Relaxed structures from a DFT study of Ge on Si's site next to interstitial O in SiO2 (P3221)

They can include metastable forms, forms that only their symmetry keeps from distorting, and reference structures, such as a clean host or a free molecule. Many lattices were held, and may come from another functional. Learned potentials proposed many of the starting structures, and made any amorphous part.

A supercell with the defect (1 Ge, 49 O and 23 Si atoms, charge -1, net moment 1 μB), relaxed in r2SCAN:
73
Lattice="0 -8.5203 -5.416 0 8.5203 -5.416 9.8384 0 -5.416" pbc="T T T"
O 8.16 0.6 -13.798
O 6.234 -1.13 -13.287
O 8.774 3.069 -13.269
Si 9.685 -4.269 -12.656
Si 7.197 -0.006 -12.651
Si 9.629 4.272 -12.615
O 8.762 -3.131 -11.984
O 6.292 1.162 -11.996
O 8.607 5.33 -11.995
O 3.257 -0.594 -11.452
O 8.139 -0.634 -11.5
O 5.647 3.666 -11.499
Si 6.219 2.308 -10.853
Ge 8.575 6.681 -10.852
Si 3.761 -1.985 -10.809
Si 8.675 -1.997 -10.837
O 7.683 2.655 -10.275
O 7.665 -5.998 -10.165
O 5.234 -1.746 -10.204
O 2.737 2.503 -10.133
O 7.681 -2.51 -9.679
O 0.278 1.721 -9.715
O 5.218 1.813 -9.683
O 2.778 -2.475 -9.627
O 7.74 5.87 -9.478
Si 8.618 2.039 -9.1
Si 8.676 -6.541 -9.033
Si 1.3 -2.238 -9.009
Si 6.238 -2.219 -9.02
Si 3.775 2.001 -8.997
Si 6.25 6.188 -8.972
O 7.934 0.685 -8.629
O 0.787 -3.641 -8.394
O 5.697 -3.612 -8.406
O 3.284 0.597 -8.362
O 5.711 4.835 -8.271
O 3.87 -5.42 -7.935
O 6.317 -1.114 -7.867
O 8.762 3.097 -7.876
O 1.407 -1.169 -7.794
O 3.818 3.096 -7.806
Si 4.75 -4.245 -7.271
Si 2.35 -0.015 -7.187
Si 7.312 0.025 -7.211
Si 4.732 4.252 -7.143
O 8.873 -0.489 -6.757
O 6.399 1.347 -6.764
O 1.447 -7.334 -6.619
O 3.777 -3.123 -6.639
O 1.399 1.142 -6.586
O 3.774 5.413 -6.56
O 0.785 -4.878 -6.064
O 0.795 3.664 -6.077
O 3.282 -0.628 -6.01
O 5.618 3.682 -5.922
O 7.238 -0.597 -5.526
Si 6.238 2.26 -5.457
Si 1.307 -6.262 -5.423
Si 3.751 -2.062 -5.414
Si 1.291 2.272 -5.433
O 0.286 -1.72 -4.771
O 2.753 2.48 -4.784
O 5.19 -1.952 -4.723
O 0.352 6.864 -4.746
O 2.704 -2.578 -4.298
O 5.225 1.658 -4.337
O 0.259 1.779 -4.298
Si 3.794 1.962 -3.662
Si 1.278 -2.264 -3.617
O 0.711 -3.618 -2.961
O 3.291 0.59 -2.985
O 1.443 -1.152 -2.465
Si 2.347 0.003 -1.813

A supercell with the defect (1 Ge, 49 O and 23 Si atoms, charge -1, net moment 1 μB), relaxed in HSE06:
73
Lattice="0 -8.5203 -5.416 0 8.5203 -5.416 9.8384 0 -5.416" pbc="T T T"
O 8.164 0.613 -13.791
O 6.246 -1.122 -13.296
O 8.785 3.078 -13.278
Si 9.692 -4.269 -12.657
Si 7.207 -0.006 -12.652
Si 9.64 4.271 -12.616
O 8.772 -3.142 -11.973
O 6.303 1.15 -11.984
O 8.625 5.319 -11.978
O 3.261 -0.606 -11.463
O 8.149 -0.645 -11.514
O 5.651 3.65 -11.51
Si 6.216 2.299 -10.851
Si 3.755 -1.991 -10.809
Si 8.672 -2.003 -10.838
Ge 8.574 6.666 -10.85
O 7.668 2.653 -10.263
O 7.649 -5.994 -10.151
O 5.216 -1.747 -10.19
O 2.724 2.5 -10.123
O 7.665 -2.508 -9.693
O 0.263 1.727 -9.727
O 5.203 1.81 -9.694
O 2.759 -2.472 -9.64
O 7.725 5.868 -9.491
Si 8.615 2.045 -9.098
Si 8.672 -6.533 -9.034
Si 1.293 -2.23 -9.007
Si 6.233 -2.213 -9.02
Si 3.77 2.005 -8.997
Si 6.246 6.195 -8.973
O 7.945 0.694 -8.614
O 0.787 -3.628 -8.387
O 5.702 -3.601 -8.395
O 3.285 0.608 -8.352
O 5.711 4.851 -8.261
O 3.879 -5.408 -7.948
O 6.326 -1.106 -7.876
O 8.77 3.106 -7.883
O 1.415 -1.16 -7.8
O 3.826 3.105 -7.818
Si 4.758 -4.246 -7.271
Si 2.356 -0.015 -7.185
Si 7.322 0.021 -7.209
Si 4.736 4.253 -7.145
O 8.875 -0.518 -6.768
O 6.413 1.337 -6.753
O 1.452 -7.345 -6.607
O 3.787 -3.133 -6.629
O 1.406 1.131 -6.573
O 3.777 5.402 -6.549
O 0.793 -4.889 -6.078
O 0.805 3.652 -6.089
O 3.287 -0.639 -6.019
O 5.62 3.671 -5.934
O 7.258 -0.608 -5.541
Si 6.235 2.255 -5.457
Si 1.303 -6.267 -5.424
Si 3.749 -2.067 -5.414
Si 1.289 2.267 -5.432
O 0.272 -1.72 -4.759
O 2.742 2.479 -4.774
O 5.176 -1.948 -4.71
O 0.329 6.869 -4.726
O 2.69 -2.578 -4.312
O 5.212 1.659 -4.349
O 0.247 1.784 -4.308
Si 3.792 1.969 -3.664
Si 1.276 -2.258 -3.618
O 0.716 -3.605 -2.952
O 3.296 0.605 -2.974
O 1.454 -1.141 -2.478
Si 2.354 0.004 -1.814

A supercell with the defect (1 Ge, 49 O and 23 Si atoms, charge -1, net moment 1 μB), relaxed in PBEsol:
73
Lattice="0 -8.5203 -5.416 0 8.5203 -5.416 9.8384 0 -5.416" pbc="T T T"
O 8.169 0.579 -13.81
O 6.222 -1.141 -13.276
O 8.751 3.06 -13.245
Si 9.675 -4.269 -12.659
Si 7.193 -0.005 -12.652
Si 9.617 4.277 -12.611
O 8.742 -3.117 -12.007
O 6.277 1.178 -12.02
O 8.589 5.357 -12.017
O 8.133 -0.612 -11.478
O 5.647 3.689 -11.48
O 3.253 -0.574 -11.436
Si 6.225 2.314 -10.854
Ge 8.582 6.697 -10.854
Si 3.767 -1.979 -10.811
Si 8.675 -1.993 -10.837
O 7.702 2.661 -10.287
O 7.685 -5.988 -10.178
O 5.252 -1.733 -10.219
O 2.759 2.523 -10.15
O 7.697 -2.528 -9.664
O 0.302 1.722 -9.692
O 5.237 1.797 -9.671
O 2.796 -2.487 -9.615
O 7.769 5.865 -9.472
Si 8.619 2.025 -9.096
Si 8.682 -6.544 -9.028
Si 1.302 -2.246 -9.012
Si 6.24 -2.228 -9.018
Si 3.78 1.997 -8.999
Si 6.264 6.186 -8.98
O 7.922 0.659 -8.643
O 0.785 -3.664 -8.414
O 5.686 -3.636 -8.426
O 3.276 0.58 -8.382
O 5.717 4.816 -8.296
O 3.849 -5.439 -7.907
O 8.745 3.079 -7.857
O 1.39 -1.183 -7.779
O 6.303 -1.132 -7.846
O 3.809 3.085 -7.791
Si 4.739 -4.247 -7.268
Si 2.339 -0.013 -7.19
Si 7.304 0.021 -7.201
Si 4.735 4.254 -7.148
O 6.383 1.353 -6.776
O 3.756 -3.112 -6.652
O 8.879 -0.446 -6.731
O 1.434 -7.314 -6.635
O 1.38 1.156 -6.604
O 3.768 5.427 -6.58
O 0.785 3.686 -6.054
O 0.781 -4.851 -6.047
O 3.278 -0.607 -5.998
O 5.623 3.7 -5.91
O 7.221 -0.592 -5.508
Si 6.243 2.264 -5.455
Si 1.312 -6.247 -5.421
Si 3.752 -2.054 -5.416
Si 1.29 2.279 -5.43
O 0.303 -1.714 -4.786
O 2.768 2.492 -4.798
O 0.372 6.874 -4.766
O 5.21 -1.941 -4.745
O 2.724 -2.582 -4.276
O 5.241 1.654 -4.318
O 0.276 1.761 -4.278
Si 3.793 1.955 -3.659
Si 1.279 -2.273 -3.614
O 0.71 -3.644 -2.977
O 3.28 0.564 -3.007
O 1.416 -1.166 -2.44
Si 2.335 0.003 -1.812

A supercell with the defect (1 Ge, 49 O and 23 Si atoms, charge -1, net moment 1 μB), relaxed in RPBE:
73
Lattice="0 -8.5203 -5.416 0 8.5203 -5.416 9.8384 0 -5.416" pbc="T T T"
O 8.172 0.562 -13.819
O 6.21 -1.152 -13.259
O 8.741 3.046 -13.236
Si 9.67 -4.269 -12.658
Si 7.189 -0.005 -12.65
Si 9.611 4.273 -12.613
O 8.732 -3.109 -12.013
O 6.265 1.187 -12.032
O 8.572 5.361 -12.038
O 8.138 -0.595 -11.467
O 5.642 3.706 -11.468
O 3.26 -0.552 -11.42
Si 6.227 2.321 -10.855
Ge 8.584 6.704 -10.855
Si 3.772 -1.972 -10.811
Si 8.681 -1.986 -10.833
O 7.714 2.675 -10.301
O 7.704 -5.98 -10.194
O 5.27 -1.728 -10.232
O 2.774 2.535 -10.161
O 0.319 1.707 -9.687
O 5.248 1.792 -9.662
O 2.814 -2.496 -9.603
O 7.713 -2.532 -9.649
O 7.773 5.856 -9.462
Si 8.618 2.022 -9.1
Si 8.689 -6.553 -9.033
Si 1.31 -2.253 -9.011
Si 6.243 -2.234 -9.017
Si 3.783 1.992 -8.997
Si 6.261 6.175 -8.973
O 7.899 0.656 -8.668
O 0.786 -3.681 -8.425
O 5.687 -3.654 -8.437
O 3.275 0.564 -8.392
O 5.715 4.792 -8.304
O 3.829 -5.447 -7.891
O 1.376 -1.191 -7.767
O 6.28 -1.138 -7.835
O 3.791 3.075 -7.776
O 8.734 3.071 -7.846
Si 4.731 -4.247 -7.269
Si 2.331 -0.013 -7.189
Si 7.288 0.03 -7.207
Si 4.724 4.253 -7.145
O 6.356 1.366 -6.787
O 1.434 -7.3 -6.655
O 3.744 -3.099 -6.669
O 8.877 -0.418 -6.743
O 1.365 1.165 -6.617
O 3.753 5.44 -6.594
O 0.781 -4.835 -6.034
O 3.276 -0.592 -5.984
O 0.781 3.702 -6.038
O 5.619 3.72 -5.895
O 7.219 -0.568 -5.499
Si 6.244 2.276 -5.453
Si 1.319 -6.242 -5.424
Si 3.752 -2.051 -5.416
Si 1.291 2.283 -5.428
O 0.317 -1.702 -4.787
O 2.779 2.498 -4.805
O 0.395 6.879 -4.778
O 5.214 -1.94 -4.746
O 2.734 -2.604 -4.272
O 0.285 1.746 -4.267
O 5.257 1.655 -4.301
Si 3.796 1.95 -3.656
Si 1.286 -2.284 -3.612
O 0.712 -3.666 -2.989
O 3.288 0.544 -3.02
O 1.422 -1.184 -2.424
Si 2.338 0.002 -1.812
